Relaxed point defects in NaYZnWO6 (P21)

Each is one defect in a periodic cell, named by the atoms that it adds and removes. Nearby atoms may have rearranged, and its site needn't be the most stable one. Unless it was free, the lattice is the bulk crystal's, which may come from another functional.

One O vacancy (Na8O47W8Y8Zn8), relaxed in r2SCAN:
79
Lattice="-10.7076 0 0.0086 -5.3203 5.5324 -7.7598 -10.6405 0 -15.5196" pbc="T T T"
O -19.127 4.449 -20.825
O -24.405 4.495 -20.843
Y -17.445 3.387 -19.501
Y -22.809 3.33 -19.431
O -18.88 4.643 -17.98
O -13.501 4.64 -17.954
Zn -20.05 3.018 -17.502
Zn -14.723 3.044 -17.472
O -21.768 4.084 -17.222
O -16.466 4.061 -17.24
O -17.775 0.378 -15.651
Na -12.098 2.837 -15.684
O -12.334 0.405 -15.622
Na -17.416 2.776 -15.584
Na -20.012 0.039 -15.521
Na -14.585 0.056 -15.475
O -14.326 3.12 -15.467
Na -20.058 5.52 -15.549
O -19.744 2.919 -15.435
O -15.627 1.281 -13.852
O -11.057 3.835 -13.868
O -16.394 3.89 -13.82
Zn -11.506 0.761 -13.654
W -14.793 2.965 -13.712
W -9.456 2.994 -13.686
Zn -17.378 0.257 -13.634
O -18.648 1.815 -13.112
O -13.209 1.887 -13.108
O -19.104 4.446 -13.056
O -13.741 4.493 -13.127
Y -14.598 0.562 -11.675
O -9.974 2.728 -11.708
O -15.286 2.765 -11.7
Y -17.469 3.307 -11.666
Y -12.157 3.335 -11.669
O -11.441 5.508 -11.664
O -16.814 0.01 -11.62
O -11.451 0.03 -11.626
Y -9.25 0.547 -11.592
O -16.828 5.494 -11.643
O -13.033 1.72 -10.218
O -7.68 1.723 -10.223
O -13.558 4.662 -10.245
O -8.206 4.653 -10.219
Zn -14.734 3.059 -9.695
Zn -9.397 3.073 -9.697
W -17.295 0.22 -9.612
W -11.972 0.208 -9.611
O -15.736 1.182 -9.496
O -10.403 1.163 -9.462
O -16.512 4.029 -9.472
O -11.168 4.049 -9.5
O -12.486 0.333 -7.862
O -7.08 0.367 -7.87
Na -9.336 0.002 -7.76
Na -12.054 2.754 -7.829
Na -6.742 2.81 -7.777
O -14.297 3.152 -7.696
O -9 3.158 -7.706
O -10.28 1.27 -6.11
O -4.926 1.285 -6.121
O -11.088 3.898 -6.069
O -5.653 3.941 -6.069
W -9.485 2.988 -5.957
W -4.103 2.974 -5.967
Zn -12.018 0.302 -5.863
Zn -6.709 0.317 -5.859
O -7.881 1.901 -5.363
O -13.23 1.872 -5.324
Y -9.324 0.559 -3.92
Y -3.943 0.583 -3.879
O -10.018 2.722 -3.941
O -4.621 2.764 -3.943
O -7.681 1.729 -2.504
O -2.337 1.725 -2.459
W -6.647 0.215 -1.875
W -1.281 0.196 -1.857
O -10.394 1.116 -1.781
O -5.053 1.133 -1.753
